Relaxed structures: Fddd RuGa2(010) on F-43m GaN(100)

2 cells of RuGa2(010) on 4 of GaN(100), with [100] along [001]; the film is strained by +3.8% and −4.6% in the plane and +0.3% along its normal. The learned potential PET-MAD placed the film on the substrate, for up to three pairs of terminations. DFT then relaxed up to 6 Å on each side of the interface, with the rest of the substrate held and the rest of the film rigid, and the same atoms of each slab alone.

The interface (80 Ga, 36 N and 22 Ru atoms), relaxed in r2SCAN+rVV10:
138
Lattice="3.1795 3.1795 0 -6.359 6.359 0 0 0 56" pbc="T T F"
Ga -1.588 4.769 6.733
Ga -4.768 7.948 6.733
N -0.079 1.592 7.295
N -3.258 4.771 7.295
N 0.078 4.771 7.301
N -3.102 7.95 7.301
Ga -0.001 0.003 8.428
Ga -3.18 3.183 8.428
Ga 0.001 3.18 8.428
Ga -3.178 6.359 8.428
N -1.589 3.177 9.556
N 1.59 3.185 9.557
N -4.769 6.356 9.556
N -1.59 6.364 9.557
Ga -1.589 1.591 10.678
Ga 1.59 1.591 10.677
Ga -4.769 4.77 10.678
Ga -1.589 4.771 10.677
N 0 1.59 11.797
N -3.179 4.769 11.797
N 0 4.769 11.797
N -3.179 7.949 11.797
Ga 0 0 12.921
Ga -3.18 3.179 12.921
Ga 0 3.179 12.921
Ga -3.179 6.359 12.921
N -1.59 3.179 14.045
N 1.59 3.18 14.045
N -4.769 6.359 14.045
N -1.59 6.359 14.045
Ga -1.59 1.59 15.169
Ga 1.59 1.59 15.169
Ga -4.769 4.769 15.169
Ga -1.59 4.769 15.169
N 0 1.59 16.293
N -3.179 4.769 16.293
N 0 4.769 16.293
N -3.179 7.949 16.293
Ga 0 0 17.417
Ga -3.179 3.179 17.417
Ga 0 3.179 17.417
Ga -3.179 6.359 17.417
N -1.59 3.179 18.541
N 1.59 3.18 18.541
N -4.769 6.359 18.541
N -1.59 6.359 18.541
Ga -1.59 1.59 19.666
Ga 1.59 1.59 19.666
Ga -4.769 4.769 19.666
Ga -1.59 4.769 19.666
N 0 1.59 20.787
N -3.179 4.769 20.781
N 0.006 4.766 20.789
N -3.185 7.952 20.789
Ga -3.168 3.183 21.9
Ga 0.016 3.176 21.909
Ga 3.164 3.183 21.909
Ga -3.191 6.355 21.9
N -1.567 3.178 23.023
N -4.791 6.36 23.023
N -1.59 6.359 22.988
N 1.59 3.179 23.067
Ga -1.567 4.787 24.118
Ga -1.612 7.931 24.118
Ga -1.585 1.618 24.166
Ga -4.774 7.92 24.167
N -3.179 4.769 25.134
N 0 1.589 25.325
N -0.003 4.83 25.315
N -3.176 7.887 25.315
Ga 2.978 3.138 26.435
Ga 0.202 3.22 26.435
Ga -3.145 3.287 26.445
Ga -3.213 6.25 26.446
Ru -3.179 4.767 28.391
Ru 1.589 3.174 28.461
Ga -0.838 3.928 28.779
Ga -5.52 5.606 28.778
Ga -1.59 6.357 29.472
Ga -0.002 1.587 29.578
Ru 0.778 5.525 30.341
Ru -3.958 7.19 30.341
Ga -3.18 4.767 30.942
Ga 1.588 3.178 31.047
Ga -0.822 3.96 31.626
Ga -5.539 5.576 31.626
Ru -1.591 6.357 32.347
Ru -0.001 1.588 32.372
Ga 0.794 5.564 33.009
Ga -3.975 7.154 33.009
Ga 1.587 3.179 33.702
Ga -3.182 4.768 33.702
Ru -0.797 3.973 34.378
Ru -2.387 8.742 34.378
Ga 0.002 1.588 35.051
Ga -1.588 6.357 35.051
Ga -2.382 2.384 35.747
Ga -3.972 7.154 35.747
Ru 1.587 3.177 36.422
Ru -3.182 4.766 36.422
Ga -0.796 3.974 37.098
Ga -2.385 8.743 37.098
Ga -0.003 1.589 37.791
Ga -1.592 6.358 37.791
Ru 0.793 5.563 38.468
Ru -3.977 7.152 38.468
Ga 1.591 3.178 39.141
Ga -3.178 4.767 39.141
Ga -0.792 3.974 39.836
Ga -5.561 5.564 39.836
Ru -0.003 1.587 40.511
Ru -1.592 6.356 40.511
Ga 0.794 5.564 41.188
Ga -3.975 7.154 41.188
Ga 1.587 3.179 41.881
Ga -3.182 4.768 41.881
Ru -0.797 3.973 42.557
Ru -2.387 8.742 42.557
Ga 0.002 1.588 43.23
Ga -1.588 6.357 43.23
Ga -2.382 2.384 43.926
Ga -3.972 7.154 43.926
Ru 1.59 3.177 44.55
Ru -3.179 4.767 44.55
Ga -0.794 3.974 45.253
Ga -5.563 5.563 45.253
Ga 0.001 1.589 45.978
Ga -1.589 6.358 45.978
Ru 0.796 5.561 46.544
Ru -3.973 7.151 46.544
Ga 1.597 3.178 47.411
Ga -3.172 4.768 47.411
Ga -0.788 3.972 48.014
Ga -5.558 5.562 48.014
Ru 0.009 1.586 48.526
Ru -1.58 6.356 48.526
Ga -2.376 2.377 49.315
Ga -3.966 7.146 49.315

The strained slab of Fddd RuGa2(010) alone (44 Ga and 22 Ru atoms), relaxed in r2SCAN+rVV10:
66
Lattice="3.1795 3.1795 0 -6.359 6.359 0 0 0 35.84" pbc="T T F"
Ga 0.795 5.56 7.041
Ga -3.975 7.15 7.041
Ru 1.588 3.176 7.796
Ru -3.181 4.765 7.796
Ga -0.796 3.971 8.386
Ga -2.386 8.741 8.385
Ga -0.002 1.586 8.939
Ga -1.592 6.356 8.939
Ru 0.793 5.561 9.807
Ru -3.977 7.151 9.807
Ga 1.587 3.176 10.397
Ga -3.182 4.766 10.397
Ga -0.797 3.972 11.124
Ga -2.387 8.741 11.124
Ru -0.003 1.587 11.792
Ru -1.593 6.356 11.792
Ga 0.792 5.563 12.462
Ga -3.977 7.152 12.462
Ga 1.585 3.177 13.155
Ga -3.184 4.767 13.155
Ru -0.799 3.972 13.832
Ru -2.389 8.741 13.832
Ga 0 1.587 14.505
Ga -1.59 6.356 14.505
Ga 0.795 5.563 15.2
Ga -3.974 7.152 15.2
Ru 1.585 3.175 15.875
Ru -3.184 4.765 15.875
Ga -0.798 3.973 16.552
Ga -2.388 8.742 16.552
Ga -0.005 1.587 17.245
Ga -1.595 6.357 17.245
Ru 0.79 5.562 17.921
Ru -3.979 7.151 17.921
Ga 1.589 3.176 18.594
Ga -3.18 4.766 18.594
Ga -0.794 3.973 19.29
Ga -2.384 8.742 19.29
Ru -0.005 1.586 19.965
Ru -1.594 6.355 19.965
Ga 0.792 5.563 20.641
Ga -3.977 7.152 20.641
Ga 1.585 3.177 21.334
Ga -3.184 4.767 21.334
Ru -0.799 3.972 22.01
Ru -2.389 8.741 22.01
Ga 0 1.587 22.683
Ga -1.59 6.356 22.683
Ga 0.795 5.563 23.379
Ga -3.974 7.152 23.379
Ru 1.588 3.176 24.004
Ru -3.182 4.766 24.004
Ga -0.796 3.972 24.706
Ga -2.386 8.742 24.706
Ga -0.001 1.587 25.432
Ga -1.591 6.357 25.432
Ru 0.794 5.56 25.998
Ru -3.975 7.15 25.998
Ga 1.595 3.177 26.865
Ga -3.175 4.767 26.865
Ga -0.79 3.971 27.468
Ga -5.56 5.56 27.468
Ru 0.007 1.585 27.979
Ru -1.583 6.354 27.979
Ga 0.801 5.555 28.768
Ga -3.968 7.145 28.768

The interface (80 Ga, 36 N and 22 Ru atoms), relaxed in r2SCAN+rVV10:
138
Lattice="3.1795 3.1795 0 -6.359 6.359 0 0 0 56" pbc="T T F"
N -0.064 1.591 6.657
N -3.243 4.771 6.657
Ga 0.005 0.264 7.868
Ga 0.005 2.916 7.874
Ga -3.174 3.443 7.868
Ga -3.174 6.096 7.874
N -1.59 3.184 8.976
N 1.591 3.177 8.976
N -4.769 6.364 8.976
N -1.588 6.356 8.976
Ga -1.572 4.77 10.114
Ga 1.573 4.77 10.109
Ga -4.752 7.95 10.114
Ga -1.607 7.949 10.109
N 0 1.59 11.216
N -3.18 4.77 11.216
N 0.001 4.77 11.23
N -3.179 7.949 11.23
Ga 0 0 12.35
Ga -3.18 3.179 12.35
Ga 0 3.179 12.35
Ga -3.179 6.359 12.35
N -1.59 3.179 13.475
N 1.59 3.18 13.475
N -4.769 6.359 13.475
N -1.59 6.359 13.475
Ga -1.59 1.59 14.599
Ga 1.59 1.59 14.599
Ga -4.769 4.769 14.599
Ga -1.59 4.769 14.599
N 0 1.59 15.723
N -3.179 4.769 15.723
N 0 4.769 15.723
N -3.179 7.949 15.723
Ga 0 0 16.847
Ga -3.179 3.179 16.847
Ga 0 3.179 16.847
Ga -3.179 6.359 16.847
N -1.59 3.179 17.971
N 1.59 3.18 17.971
N -4.769 6.359 17.971
N -1.59 6.359 17.971
Ga -1.59 1.59 19.095
Ga 1.59 1.59 19.095
Ga -4.769 4.769 19.095
Ga -1.59 4.769 19.095
N 0 1.59 20.219
N -3.179 4.769 20.219
N 0 4.769 20.219
N -3.179 7.949 20.219
Ga -3.176 3.187 21.344
Ga -0.005 3.19 21.337
Ga 3.168 3.17 21.329
Ga -3.168 6.352 21.348
N -4.783 6.306 22.43
N -1.586 3.227 22.465
N 1.581 3.193 22.456
N -1.572 6.354 22.473
Ga -4.805 7.899 23.499
Ga -1.593 1.639 23.559
Ga -1.566 4.8 23.642
Ga -1.571 7.929 23.616
N -3.246 7.819 24.598
N -0.002 1.599 24.653
N -3.16 4.822 24.769
N 0.055 4.831 24.751
Ga 2.963 3.081 25.578
Ga 0.271 3.157 25.852
Ga -3.026 3.267 25.876
Ga -3.288 6.431 26.002
N -5.03 5.954 26.713
N -1.394 3.49 26.866
Ga -1.3 5.213 27.698
Ga 0.48 0.699 27.913
Ru -1.834 7.496 28.158
Ru -0.205 2.849 28.507
Ga -2.692 3.534 29.133
Ga -4.101 8.391 29.113
Ga -3.425 5.957 29.457
Ga 1.374 4.4 29.69
Ru -1.093 5.224 30.377
Ru -5.722 6.788 30.427
Ga -1.825 7.569 31.038
Ga -0.232 2.841 31.099
Ga -2.63 3.621 31.79
Ga -4.18 8.386 31.809
Ru 1.362 4.415 32.432
Ru -3.408 5.996 32.444
Ga -1.023 5.208 33.119
Ga -5.792 6.798 33.119
Ga -0.23 2.823 33.812
Ga -1.82 7.592 33.812
Ru -2.614 3.618 34.488
Ru -4.204 8.387 34.488
Ga 1.364 4.412 35.161
Ga -3.405 6.002 35.161
Ga -1.019 5.208 35.857
Ga -5.789 6.798 35.857
Ru -0.23 2.821 36.532
Ru -1.82 7.591 36.532
Ga -2.613 3.619 37.208
Ga -4.202 8.388 37.208
Ga 1.36 4.413 37.901
Ga -3.409 6.003 37.901
Ru -1.025 5.207 38.577
Ru -5.794 6.797 38.577
Ga -0.226 2.822 39.25
Ga -1.815 7.592 39.25
Ga -2.609 3.619 39.946
Ga -4.199 8.388 39.946
Ru 1.36 4.411 40.621
Ru -3.409 6.001 40.621
Ga -1.023 5.208 41.297
Ga -5.792 6.798 41.297
Ga -0.23 2.823 41.99
Ga -1.82 7.592 41.99
Ru -2.614 3.618 42.667
Ru -4.204 8.387 42.667
Ga 1.364 4.412 43.34
Ga -3.405 6.002 43.34
Ga -1.019 5.208 44.035
Ga -5.789 6.798 44.035
Ru -0.227 2.822 44.66
Ru -1.817 7.591 44.66
Ga -2.611 3.618 45.363
Ga -4.201 8.387 45.363
Ga 1.363 4.413 46.088
Ga -3.406 6.003 46.088
Ru -1.021 5.206 46.654
Ru -5.79 6.796 46.654
Ga -0.22 2.823 47.521
Ga -1.81 7.592 47.521
Ga -2.605 3.616 48.124
Ga -4.195 8.386 48.124
Ru 1.372 4.411 48.636
Ru -3.397 6 48.636
Ga -1.014 5.201 49.424
Ga -5.783 6.791 49.424
